Relaxed structures from a DFT study of the coincidence interface of Cu(111) with β-Si3N4(0001)

They can include metastable forms and reference structures, such as a clean host or a free molecule. Learned potentials proposed many of the starting structures, and made any amorphous part.

A slab (Cu60N32Si24), relaxed in r2SCAN with the first 23 atoms held:
116
Lattice="7.5849 0 0 -3.7924 6.5687 0 0 0 37.6306" pbc="T T F"
N 2.398 0.211 15.367
N 6.218 1.977 15.367
Si 0.215 2.674 15.419
N 2.779 4.402 15.367
Si -1.581 5.061 15.419
Si 1.384 5.423 15.419
N 0.006 4.386 15.452
Si 2.376 1.151 16.812
Si 5.415 1.488 16.812
N 1.024 2.183 16.85
N 3.798 2.197 16.813
Si 3.604 3.951 16.812
N -2.411 4.607 16.85
N 1.406 6.37 16.85
Cu 0.073 2.856 18.488
Cu -1.353 5.094 18.488
Cu 1.298 5.21 18.488
Cu 3.698 0.677 18.847
Cu 5.165 2.87 18.847
Cu 2.532 3.043 18.847
Cu 1.276 0.68 18.865
Cu 6.373 0.77 18.865
Cu 3.747 5.14 18.865
N 0.006 4.386 6.403
N 2.368 0.259 6.616
N 6.192 1.927 6.616
N 2.836 4.404 6.616
Si -0.024 2.71 6.871
Si 1.473 5.198 6.871
Si -1.431 5.251 6.871
Si 2.404 1.184 8.02
Si 5.373 1.495 8.02
Si 3.619 3.911 8.02
N 3.798 2.197 8.059
N 1.031 2.269 8.122
N -2.341 4.557 8.122
N 1.328 6.333 8.122
N 2.351 0.248 9.544
N 6.21 1.917 9.544
N 0.006 4.386 9.549
N 2.835 4.425 9.544
Si 0.184 2.659 9.599
Si -1.579 5.096 9.599
Si 1.413 5.404 9.599
Si 2.412 1.17 11.004
Si 5.381 1.509 11.004
N 1.014 2.193 11.035
N 3.798 2.197 11.014
Si 3.603 3.911 11.004
N -2.397 4.61 11.035
N 1.402 6.356 11.035
N 2.388 0.226 12.467
N 6.211 1.961 12.467
Si 0.203 2.672 12.492
N 0.006 4.386 12.493
N 2.797 4.404 12.467
Si -1.577 5.073 12.492
Si 1.392 5.414 12.492
Si 2.41 1.169 13.921
Si 5.383 1.508 13.921
N 1.011 2.185 13.941
N 3.798 2.197 13.947
Si 3.603 3.913 13.921
N -2.403 4.617 13.941
N 1.41 6.357 13.941
Cu 0.006 4.386 20.559
Cu 5.054 0 20.831
Cu -1.215 2.216 20.843
Cu 1.268 2.208 20.831
Cu -2.511 4.383 20.831
Cu 2.497 4.414 20.843
Cu -1.263 6.53 20.843
Cu 0.006 0.007 20.886
Cu 3.798 2.197 20.862
Cu 0.007 1.474 22.911
Cu 2.53 1.454 22.897
Cu 5.076 1.469 22.897
Cu -1.242 3.665 22.866
Cu 1.255 3.666 22.866
Cu 3.79 3.667 22.897
Cu -2.517 5.842 22.911
Cu 0.005 5.828 22.866
Cu 2.528 5.843 22.911
Cu 3.803 0.732 24.947
Cu 2.528 2.925 24.947
Cu 5.064 2.933 24.947
Cu 1.265 0.737 24.973
Cu 6.33 0.733 24.973
Cu 0.01 2.931 24.962
Cu -1.256 5.111 24.962
Cu 1.265 5.117 24.962
Cu 3.801 5.121 24.973
Cu 2.535 0.004 27.02
Cu 5.062 0.005 27.031
Cu -1.255 2.199 27.02
Cu 1.268 2.199 27.031
Cu 3.798 2.197 27.016
Cu -2.52 4.387 27.031
Cu 0.006 4.386 27.043
Cu 2.531 4.388 27.02
Cu 0.006 0.007 27.062
Cu 0.007 1.504 29.106
Cu 2.518 1.454 29.057
Cu 5.082 1.459 29.057
Cu -1.241 3.664 29.108
Cu 1.255 3.668 29.108
Cu 3.796 3.677 29.057
Cu -2.49 5.826 29.106
Cu 0.004 5.827 29.108
Cu 2.501 5.828 29.106
Cu 3.801 0.78 31.04
Cu 2.57 2.903 31.04
Cu 5.024 2.908 31.04
Cu 1.271 0.731 31.054
Cu 6.332 0.741 31.054
Cu 3.792 5.119 31.054

A slab (Cu60N32Si24), relaxed in r2SCAN with the first 23 atoms held:
116
Lattice="7.5849 0 0 -3.7924 6.5687 0 0 0 36.8606" pbc="T T F"
N 2.399 0.211 16.601
N 6.219 1.977 16.601
N 2.779 4.402 16.601
Si 0.215 2.674 16.653
N 0.006 4.386 16.686
Si -1.581 5.061 16.653
Si 1.384 5.423 16.653
Si 2.377 1.151 18.045
Si 5.415 1.488 18.045
N 3.799 2.197 18.046
Si 3.605 3.951 18.045
N 1.024 2.183 18.083
N -2.411 4.607 18.083
N 1.406 6.369 18.083
Cu 0.073 2.855 19.722
Cu -1.353 5.094 19.722
Cu 1.299 5.209 19.722
Cu 1.276 0.68 20.099
Cu 3.699 0.677 20.08
Cu 6.373 0.77 20.099
Cu 5.165 2.87 20.08
Cu 2.532 3.043 20.08
Cu 3.747 5.14 20.099
Cu 6.317 0.637 6.588
Cu 1.189 0.796 6.588
Cu 3.891 5.157 6.588
Cu 3.893 0.729 6.673
Cu 2.481 2.849 6.673
Cu 5.023 3.012 6.673
N 0.006 4.386 7.644
Si 0.27 2.65 7.823
Si -1.629 5.026 7.823
Si 1.378 5.483 7.823
N 2.511 0.148 7.934
N 6.217 2.106 7.934
N 2.668 4.336 7.934
Si 2.422 1.149 9.339
Si 5.395 1.528 9.339
N 1.014 2.159 9.349
N 3.799 2.197 9.29
Si 3.58 3.913 9.339
N -2.427 4.627 9.349
N 1.431 6.373 9.349
N 0.006 4.386 10.745
N 2.399 0.225 10.809
N 6.206 1.97 10.809
Si 0.203 2.669 10.79
N 2.791 4.395 10.809
Si -1.58 5.075 10.79
Si 1.396 5.416 10.79
Si 2.411 1.17 12.255
Si 5.382 1.509 12.255
N 1.009 2.186 12.255
N 3.799 2.197 12.252
Si 3.603 3.912 12.255
N -2.401 4.618 12.255
N 1.411 6.355 12.255
N 2.388 0.225 13.709
N 6.212 1.961 13.709
Si 0.206 2.672 13.714
N 0.006 4.386 13.716
N 2.796 4.405 13.709
Si -1.578 5.07 13.714
Si 1.391 5.417 13.714
Si 2.408 1.171 15.157
Si 5.382 1.505 15.157
N 1.01 2.188 15.172
N 3.799 2.197 15.184
Si 3.606 3.914 15.157
N -2.4 4.616 15.172
N 1.408 6.355 15.172
Cu 0.006 4.386 21.779
Cu 0.006 0.007 22.121
Cu -1.211 2.218 22.071
Cu 1.268 2.21 22.062
Cu 3.799 2.197 22.091
Cu -2.51 4.382 22.062
Cu 2.493 4.416 22.071
Cu -1.263 6.525 22.071
Cu 1.26 6.567 22.062
Cu 0.008 1.474 24.148
Cu 2.53 1.455 24.128
Cu 5.075 1.469 24.128
Cu -1.242 3.665 24.102
Cu 1.255 3.666 24.102
Cu 3.791 3.666 24.128
Cu -2.517 5.841 24.148
Cu 0.006 5.828 24.102
Cu 2.528 5.844 24.148
Cu 1.267 0.739 26.207
Cu 3.804 0.733 26.184
Cu 6.327 0.733 26.207
Cu 0.011 2.931 26.195
Cu 2.529 2.924 26.184
Cu 5.063 2.933 26.184
Cu -1.257 5.111 26.195
Cu 1.265 5.118 26.195
Cu 3.802 5.118 26.207
Cu 0.006 0.007 28.273
Cu 2.536 0.007 28.256
Cu 5.062 0.007 28.265
Cu -1.258 2.198 28.256
Cu 1.271 2.198 28.265
Cu 3.799 2.197 28.255
Cu -2.521 4.385 28.265
Cu 0.006 4.386 28.261
Cu 2.533 4.385 28.256
Cu 0.009 1.466 30.302
Cu 2.535 1.469 30.298
Cu 5.061 1.466 30.298
Cu -1.257 3.659 30.297
Cu 1.268 3.655 30.297
Cu 3.801 3.655 30.298
Cu -2.524 5.844 30.302
Cu 0.009 5.844 30.297
Cu 2.534 5.849 30.302

A periodic cell (Cu60N32Si24), relaxed in r2SCAN with the first 23 atoms held:
116
Lattice="7.5849 0 0 -3.7924 6.5687 0 0 0 25.8632" pbc="T T T"
Cu 0.073 2.855 0.798
Cu -1.353 5.094 0.798
Cu 1.299 5.21 0.798
Cu 1.276 0.68 1.175
Cu 3.699 0.677 1.157
Cu 6.373 0.77 1.175
Cu 5.165 2.87 1.157
Cu 2.532 3.043 1.157
Cu 3.747 5.14 1.175
N 2.398 0.211 23.541
N 6.218 1.977 23.541
N 2.779 4.402 23.541
Si 0.215 2.674 23.593
N 0.006 4.386 23.626
Si -1.581 5.061 23.593
Si 1.384 5.423 23.593
Si 2.376 1.151 24.985
Si 5.415 1.488 24.985
N 1.024 2.183 25.023
N 3.799 2.197 24.986
Si 3.604 3.951 24.985
N -2.411 4.607 25.023
N 1.406 6.37 25.023
Cu 0.006 4.386 2.856
Cu 1.267 2.21 3.136
Cu -2.509 4.382 3.136
Cu 1.26 6.566 3.136
Cu 0.006 0.007 3.197
Cu -1.215 2.217 3.155
Cu 3.799 2.197 3.172
Cu 2.496 4.414 3.155
Cu -1.262 6.529 3.155
Cu 0.01 1.475 5.221
Cu 2.529 1.458 5.209
Cu 5.073 1.466 5.209
Cu -1.241 3.669 5.175
Cu 1.251 3.665 5.175
Cu 3.794 3.666 5.209
Cu -2.517 5.839 5.221
Cu 0.009 5.825 5.175
Cu 2.526 5.846 5.221
Cu 1.266 0.735 7.28
Cu 3.801 0.729 7.26
Cu 6.331 0.735 7.28
Cu 0.005 2.933 7.277
Cu 2.526 2.929 7.26
Cu 5.069 2.933 7.26
Cu -1.252 5.114 7.277
Cu 1.265 5.112 7.277
Cu 3.799 5.121 7.28
Cu 5.07 0.01 9.334
Cu 1.269 2.189 9.334
Cu 3.799 2.197 9.316
Cu -2.528 4.391 9.334
Cu 0.006 4.386 9.346
Cu 0.006 0.007 9.366
Cu 2.528 0.017 9.353
Cu 6.321 2.187 9.353
Cu 2.546 4.387 9.353
Cu -0.005 1.488 11.437
Cu 2.541 1.492 11.413
Cu 5.038 1.46 11.413
Cu 3.817 3.638 11.413
Cu -1.253 3.67 11.372
Cu 1.256 3.654 11.372
Cu -2.499 5.845 11.437
Cu 0.015 5.835 11.372
Cu 2.522 5.826 11.437
Cu 3.794 0.645 13.441
Cu 6.25 0.605 13.44
Cu 1.195 0.87 13.44
Cu 2.457 2.977 13.441
Cu 5.145 2.968 13.441
Cu 3.952 5.115 13.44
N 0.006 4.386 14.674
N 2.437 0.157 14.84
N 6.246 2.037 14.84
Si 0.282 2.658 14.8
N 2.713 4.396 14.84
Si -1.628 5.012 14.8
Si 1.365 5.489 14.8
N 3.799 2.197 16.174
Si 2.421 1.146 16.262
Si 5.397 1.529 16.262
N 1.033 2.179 16.306
Si 3.577 3.915 16.262
N -2.419 4.601 16.306
N 1.404 6.379 16.306
N 2.399 0.225 17.739
N 6.207 1.97 17.739
Si 0.205 2.671 17.743
N 0.006 4.386 17.706
N 2.791 4.395 17.739
Si -1.579 5.072 17.743
Si 1.393 5.416 17.743
Si 2.412 1.167 19.19
Si 5.384 1.511 19.19
N 1.009 2.181 19.2
N 3.799 2.197 19.175
Si 3.6 3.912 19.19
N -2.405 4.62 19.2
N 1.414 6.358 19.2
N 2.391 0.225 20.645
N 6.21 1.964 20.645
N 2.794 4.402 20.645
Si 0.206 2.672 20.658
N 0.006 4.386 20.657
Si -1.578 5.071 20.658
Si 1.391 5.417 20.658
Si 2.409 1.17 22.097
Si 5.383 1.507 22.097
N 1.01 2.186 22.112
N 3.799 2.197 22.118
Si 3.604 3.914 22.097
N -2.402 4.617 22.112
N 1.41 6.356 22.112

A slab (Cu63N32Si24), relaxed in r2SCAN with the first 23 atoms held:
119
Lattice="7.5849 0 0 -3.7924 6.5687 0 0 0 37.6487" pbc="T T F"
N 2.399 0.21 15.367
N 6.219 1.976 15.367
Si 0.216 2.674 15.419
N 2.78 4.402 15.367
Si -1.58 5.06 15.419
Si 1.385 5.423 15.419
N 0.007 4.386 15.452
Si 2.377 1.151 16.812
Si 5.416 1.487 16.812
N 1.024 2.182 16.85
N 3.799 2.196 16.813
Si 3.605 3.95 16.812
N -2.41 4.606 16.85
N 1.406 6.369 16.85
Cu 0.073 2.855 18.488
Cu -1.352 5.093 18.488
Cu 1.299 5.209 18.488
Cu 3.699 0.676 18.847
Cu 5.166 2.869 18.847
Cu 2.533 3.043 18.847
Cu 1.276 0.68 18.865
Cu 6.374 0.769 18.865
Cu 3.747 5.139 18.865
N 0.007 4.386 6.402
N 2.369 0.26 6.617
N 6.191 1.926 6.617
N 2.837 4.403 6.617
Si -0.025 2.709 6.871
Si 1.474 5.197 6.871
Si -1.429 5.251 6.871
Si 2.404 1.183 8.021
Si 5.374 1.494 8.021
Si 3.62 3.91 8.021
N 3.799 2.196 8.063
N 1.031 2.267 8.122
N -2.34 4.557 8.122
N 1.329 6.332 8.122
N 2.351 0.247 9.545
N 6.211 1.916 9.545
N 0.007 4.386 9.549
N 2.836 4.424 9.545
Si 0.185 2.658 9.599
Si -1.578 5.095 9.599
Si 1.414 5.403 9.599
Si 2.413 1.17 11.005
Si 5.381 1.508 11.005
N 1.014 2.192 11.036
N 3.799 2.196 11.015
Si 3.604 3.91 11.005
N -2.397 4.61 11.036
N 1.403 6.355 11.036
N 2.388 0.225 12.467
N 6.212 1.96 12.467
Si 0.204 2.671 12.492
N 0.007 4.386 12.493
N 2.798 4.404 12.467
Si -1.576 5.072 12.492
Si 1.393 5.413 12.492
Si 2.411 1.168 13.921
Si 5.384 1.507 13.921
N 1.012 2.184 13.941
N 3.799 2.196 13.947
Si 3.603 3.913 13.921
N -2.402 4.616 13.941
N 1.411 6.357 13.941
Cu 0.007 4.386 20.562
Cu -1.215 2.215 20.847
Cu 1.269 2.208 20.834
Cu -2.511 4.381 20.834
Cu 2.498 4.412 20.847
Cu -1.262 6.529 20.847
Cu 1.262 6.568 20.834
Cu 0.007 0.006 20.886
Cu 3.799 2.196 20.865
Cu 0.008 1.47 22.909
Cu 2.531 1.455 22.896
Cu 5.075 1.469 22.896
Cu -1.24 3.665 22.864
Cu 1.254 3.666 22.864
Cu 3.791 3.665 22.896
Cu -2.519 5.842 22.909
Cu 0.006 5.826 22.864
Cu 2.531 5.844 22.909
Cu 1.268 0.737 24.975
Cu 3.804 0.733 24.954
Cu 6.328 0.733 24.975
Cu 0.01 2.93 24.962
Cu 2.53 2.924 24.954
Cu 5.064 2.931 24.954
Cu -1.255 5.111 24.962
Cu 1.266 5.116 24.962
Cu 3.802 5.117 24.975
Cu 0.007 0.006 27.04
Cu 2.537 0.007 27.023
Cu 5.062 0.007 27.034
Cu -1.259 2.197 27.023
Cu 1.272 2.196 27.034
Cu 3.799 2.196 27.026
Cu -2.522 4.384 27.034
Cu 0.007 4.386 27.031
Cu 2.535 4.384 27.023
Cu 0.005 1.467 29.096
Cu 2.536 1.465 29.097
Cu 5.064 1.467 29.097
Cu -1.257 3.655 29.094
Cu 1.271 3.657 29.094
Cu 3.798 3.655 29.097
Cu -2.52 5.846 29.096
Cu 0.006 5.845 29.094
Cu 2.535 5.844 29.096
Cu 1.271 0.736 31.132
Cu 3.799 0.736 31.133
Cu 6.328 0.736 31.132
Cu 0.006 2.926 31.13
Cu 2.535 2.926 31.133
Cu 5.064 2.926 31.133
Cu -1.257 5.116 31.13
Cu 1.271 5.115 31.13
Cu 3.799 5.116 31.132

A periodic cell (Cu60N64Si48), relaxed in r2SCAN with the first 23 atoms held:
172
Lattice="7.5849 0 0 -3.7924 6.5687 0 0 0 37.5019" pbc="T T T"
Cu 0.073 2.855 0.798
Cu -1.353 5.094 0.798
Cu 1.299 5.21 0.798
Cu 1.276 0.68 1.176
Cu 3.699 0.677 1.157
Cu 6.373 0.77 1.176
Cu 5.165 2.87 1.157
Cu 2.532 3.043 1.157
Cu 3.747 5.14 1.176
N 2.398 0.211 35.179
N 6.218 1.977 35.179
Si 0.215 2.674 35.231
N 2.779 4.402 35.179
Si -1.581 5.061 35.231
Si 1.384 5.423 35.231
N 0.006 4.386 35.264
Si 2.376 1.151 36.623
Si 5.415 1.488 36.623
N 3.799 2.197 36.625
Si 3.604 3.951 36.623
N 1.024 2.183 36.662
N -2.411 4.607 36.662
N 1.406 6.37 36.662
Cu 0.006 4.386 2.857
Cu 1.267 2.21 3.137
Cu -2.509 4.382 3.137
Cu 1.26 6.566 3.137
Cu 0.006 0.007 3.198
Cu -1.215 2.217 3.156
Cu 3.799 2.197 3.172
Cu 2.496 4.414 3.156
Cu -1.262 6.528 3.156
Cu 0.01 1.475 5.222
Cu 2.529 1.459 5.209
Cu 5.073 1.466 5.209
Cu -1.241 3.669 5.176
Cu 1.251 3.665 5.176
Cu 3.794 3.666 5.209
Cu -2.517 5.839 5.222
Cu 0.009 5.825 5.176
Cu 2.526 5.846 5.222
Cu 1.266 0.735 7.281
Cu 3.801 0.729 7.261
Cu 6.331 0.734 7.281
Cu 0.005 2.933 7.278
Cu 2.526 2.929 7.261
Cu 5.069 2.933 7.261
Cu -1.252 5.114 7.278
Cu 1.265 5.112 7.278
Cu 3.799 5.121 7.281
Cu 5.07 0.01 9.335
Cu 1.269 2.189 9.335
Cu 3.799 2.197 9.317
Cu -2.528 4.391 9.335
Cu 0.006 4.386 9.347
Cu 0.006 0.007 9.368
Cu 2.528 0.017 9.354
Cu 6.321 2.187 9.354
Cu 2.546 4.387 9.354
Cu -0.004 1.488 11.438
Cu 2.541 1.492 11.415
Cu 5.038 1.46 11.415
Cu 3.817 3.639 11.415
Cu -1.253 3.67 11.373
Cu 1.256 3.655 11.373
Cu -2.499 5.845 11.438
Cu 0.015 5.835 11.373
Cu 2.522 5.827 11.438
Cu 3.794 0.645 13.443
Cu 6.25 0.605 13.442
Cu 1.195 0.87 13.442
Cu 2.457 2.977 13.443
Cu 5.145 2.968 13.443
Cu 3.951 5.115 13.442
N 0.006 4.386 14.674
N 2.437 0.157 14.842
N 6.246 2.038 14.842
Si 0.282 2.658 14.801
N 2.713 4.396 14.842
Si -1.628 5.012 14.801
Si 1.365 5.489 14.801
N 3.799 2.197 16.176
Si 2.422 1.145 16.265
Si 5.398 1.53 16.265
N 1.033 2.178 16.307
Si 3.576 3.915 16.265
N -2.42 4.601 16.307
N 1.405 6.38 16.307
N 2.4 0.223 17.741
N 6.207 1.972 17.741
Si 0.206 2.671 17.743
N 0.006 4.386 17.706
N 2.789 4.395 17.741
Si -1.58 5.071 17.743
Si 1.392 5.417 17.743
Si 2.415 1.164 19.194
Si 5.385 1.515 19.194
N 1.012 2.178 19.199
N 3.799 2.197 19.176
Si 3.596 3.911 19.194
N -2.409 4.619 19.199
N 1.415 6.362 19.199
N 0.006 4.386 20.647
N 2.394 0.218 20.65
N 6.215 1.969 20.65
Si 0.212 2.672 20.653
N 2.788 4.403 20.65
Si -1.581 5.065 20.653
Si 1.388 5.421 20.653
Si 2.419 1.159 22.106
Si 5.387 1.521 22.106
N 1.019 2.177 22.107
N 3.799 2.197 22.104
Si 3.59 3.91 22.106
N -2.413 4.614 22.107
N 1.413 6.368 22.107
N 2.393 0.214 23.56
N 6.219 1.971 23.56
Si 0.216 2.673 23.562
N 0.006 4.386 23.561
N 2.784 4.406 23.56
Si -1.582 5.061 23.562
Si 1.385 5.425 23.562
Si 2.421 1.158 25.016
Si 5.387 1.523 25.016
N 1.021 2.177 25.016
N 3.799 2.197 25.015
Si 3.588 3.91 25.016
N -2.415 4.612 25.016
N 1.412 6.37 25.016
N 2.392 0.213 26.47
N 6.22 1.971 26.47
Si 0.217 2.674 26.471
N 0.006 4.386 26.47
N 2.784 4.406 26.47
Si -1.583 5.06 26.471
Si 1.384 5.426 26.471
Si 2.42 1.158 27.924
Si 5.387 1.523 27.924
N 1.021 2.177 27.926
N 3.799 2.197 27.924
Si 3.588 3.91 27.924
N -2.414 4.612 27.926
N 1.412 6.37 27.926
N 2.392 0.214 29.379
N 6.219 1.97 29.379
Si 0.216 2.674 29.381
N 0.006 4.386 29.38
N 2.785 4.407 29.379
Si -1.582 5.061 29.381
Si 1.384 5.425 29.381
Si 2.418 1.161 30.832
Si 5.386 1.519 30.832
N 1.018 2.18 30.837
N 3.799 2.197 30.834
Si 3.592 3.911 30.832
N -2.411 4.613 30.837
N 1.411 6.366 30.837
N 2.39 0.219 32.285
N 6.216 1.966 32.285
Si 0.212 2.673 32.295
N 0.006 4.386 32.299
N 2.79 4.406 32.285
Si -1.58 5.065 32.295
Si 1.387 5.421 32.295
Si 2.41 1.168 33.735
Si 5.384 1.508 33.735
Si 3.602 3.914 33.735
N 1.012 2.185 33.75
N 3.799 2.197 33.757
N -2.403 4.615 33.75
N 1.409 6.358 33.75

A slab (Cu63N64Si48), relaxed in r2SCAN with the first 23 atoms held:
175
Lattice="7.5849 0 0 -3.7924 6.5687 0 0 0 49.3247" pbc="T T F"
N 2.399 0.21 27.043
N 6.219 1.976 27.043
N 2.78 4.402 27.043
Si 0.216 2.674 27.095
N 0.007 4.386 27.128
Si -1.58 5.06 27.095
Si 1.385 5.423 27.095
Si 2.377 1.151 28.488
Si 5.416 1.487 28.488
N 1.024 2.182 28.526
N 3.799 2.196 28.489
Si 3.605 3.95 28.488
N -2.41 4.606 28.526
N 1.406 6.369 28.526
Cu 0.073 2.855 30.164
Cu -1.352 5.093 30.164
Cu 1.299 5.209 30.164
Cu 1.276 0.68 30.541
Cu 3.699 0.676 30.523
Cu 6.374 0.769 30.541
Cu 5.166 2.869 30.523
Cu 2.533 3.043 30.523
Cu 3.747 5.139 30.541
N 0.007 4.386 6.449
N 2.367 0.26 6.663
N 6.192 1.924 6.663
N 2.838 4.404 6.663
Si -0.024 2.709 6.918
Si 1.475 5.197 6.918
Si -1.43 5.251 6.918
Si 2.405 1.182 8.068
Si 5.374 1.496 8.068
N 3.799 2.196 8.11
Si 3.618 3.91 8.068
N 1.033 2.268 8.168
N -2.34 4.556 8.168
N 1.328 6.333 8.168
N 2.352 0.245 9.592
N 6.213 1.918 9.592
Si 0.187 2.658 9.644
N 0.007 4.386 9.594
N 2.834 4.425 9.592
Si -1.579 5.093 9.644
Si 1.412 5.405 9.644
Si 2.416 1.166 11.053
Si 5.383 1.513 11.053
N 1.018 2.19 11.079
N 3.799 2.196 11.06
Si 3.599 3.909 11.053
N -2.401 4.608 11.079
N 1.403 6.359 11.079
N 2.39 0.219 12.516
N 6.216 1.965 12.516
Si 0.21 2.672 12.532
N 0.007 4.386 12.527
N 2.791 4.405 12.516
Si -1.579 5.067 12.532
Si 1.389 5.418 12.532
Si 2.421 1.158 13.973
Si 5.387 1.521 13.973
N 1.02 2.176 13.98
N 3.799 2.196 13.976
Si 3.59 3.909 13.973
N -2.414 4.613 13.98
N 1.414 6.368 13.98
N 2.394 0.213 15.429
N 6.219 1.971 15.429
Si 0.217 2.672 15.433
N 0.007 4.386 15.433
N 2.784 4.404 15.429
Si -1.582 5.06 15.433
Si 1.385 5.424 15.433
Si 2.422 1.157 16.883
Si 5.388 1.523 16.883
N 1.022 2.175 16.885
N 3.799 2.196 16.884
Si 3.588 3.909 16.883
N -2.415 4.612 16.885
N 1.414 6.37 16.885
N 2.394 0.212 18.338
N 6.22 1.971 18.338
Si 0.218 2.673 18.339
N 0.007 4.386 18.339
N 2.784 4.405 18.338
Si -1.582 5.059 18.339
Si 1.385 5.425 18.339
Si 2.421 1.157 19.792
Si 5.388 1.522 19.792
N 1.021 2.176 19.793
N 3.799 2.196 19.792
Si 3.588 3.909 19.792
N -2.414 4.612 19.793
N 1.413 6.369 19.793
N 2.393 0.213 21.246
N 6.22 1.969 21.246
Si 0.217 2.673 21.247
N 0.007 4.386 21.247
N 2.785 4.405 21.246
Si -1.582 5.06 21.247
Si 1.385 5.424 21.247
Si 2.418 1.16 22.698
Si 5.387 1.518 22.698
N 1.019 2.178 22.702
N 3.799 2.196 22.701
Si 3.592 3.91 22.698
N -2.411 4.613 22.702
N 1.413 6.366 22.702
N 2.391 0.218 24.151
N 6.216 1.966 24.151
Si 0.213 2.672 24.16
N 0.007 4.386 24.167
N 2.79 4.404 24.151
Si -1.58 5.064 24.16
Si 1.388 5.42 24.16
Si 2.411 1.167 25.6
Si 5.384 1.508 25.6
N 1.013 2.184 25.616
N 3.799 2.196 25.624
Si 3.603 3.913 25.6
N -2.403 4.615 25.616
N 1.41 6.358 25.616
Cu 0.007 4.386 32.241
Cu -1.216 2.215 32.523
Cu 1.269 2.208 32.51
Cu 3.799 2.196 32.541
Cu -2.511 4.381 32.51
Cu 2.498 4.412 32.523
Cu -1.262 6.529 32.523
Cu 1.262 6.568 32.51
Cu 0.007 0.006 32.563
Cu -1.24 3.665 34.54
Cu 1.254 3.666 34.54
Cu 0.006 5.826 34.54
Cu 0.008 1.47 34.584
Cu 2.531 1.455 34.571
Cu 5.075 1.469 34.571
Cu 3.791 3.665 34.571
Cu -2.519 5.842 34.584
Cu 2.531 5.844 34.584
Cu 3.804 0.733 36.63
Cu 0.01 2.93 36.639
Cu 2.53 2.924 36.63
Cu 5.064 2.931 36.63
Cu -1.255 5.111 36.639
Cu 1.266 5.116 36.639
Cu 1.268 0.737 36.651
Cu 6.328 0.733 36.651
Cu 3.802 5.117 36.651
Cu 0.007 0.006 38.716
Cu 2.537 0.007 38.699
Cu 5.062 0.007 38.71
Cu -1.259 2.197 38.699
Cu 1.272 2.197 38.71
Cu 3.799 2.196 38.702
Cu -2.522 4.384 38.71
Cu 0.007 4.386 38.707
Cu 2.535 4.384 38.699
Cu 0.005 1.467 40.772
Cu 2.536 1.465 40.773
Cu 5.064 1.467 40.773
Cu -1.257 3.655 40.771
Cu 1.271 3.657 40.771
Cu 3.798 3.655 40.773
Cu -2.52 5.846 40.772
Cu 0.006 5.845 40.771
Cu 2.535 5.844 40.772
Cu 1.271 0.736 42.808
Cu 3.799 0.736 42.809
Cu 6.328 0.736 42.808
Cu 0.006 2.926 42.807
Cu 2.535 2.926 42.809
Cu 5.064 2.926 42.809
Cu -1.257 5.116 42.807
Cu 1.271 5.115 42.807
Cu 3.799 5.116 42.808
